Relaxed crystal structures

Ti2VC2 (C2/c), relaxed in r2SCAN:
{"group": "C2/c", "cell": {"a": 5.178, "b": 9.048, "c": 5.184, "beta": 109.2}, "sites": [["V", "4d", 0.25, 0.25, 0.5], ["Ti", "8f", 0.2334, 0.5904, 0.5032], ["C", "4e", 0, 0.4129, 0.25], ["C", "4e", 0, 0.7515, 0.25]]}

HfTi2C2 (C2/m), relaxed in r2SCAN:
{"group": "C2/m", "cell": {"a": 5.501, "b": 9.299, "c": 5.507, "beta": 111.58}, "sites": [["Hf", "4i", 0.2545, 0, 0.2471], ["Ti", "8j", 0.242, 0.3405, 0.2726], ["C", "2b", 0, 0.5, 0], ["C", "2c", 0, 0, 0.5], ["C", "4h", 0, 0.6717, 0.5]]}

Ti2TaC2 (Fddd), relaxed in r2SCAN:
{"group": "Fddd", "origin": 2, "cell": {"a": 6.107, "b": 8.797, "c": 18.353}, "sites": [["Ta", "16e", 0.8781, 0.125, 0.125], ["Ti", "32h", 0.6186, 0.3855, 0.0443], ["C", "16g", 0.125, 0.125, 0.0413], ["C", "16g", 0.125, 0.125, 0.874]]}
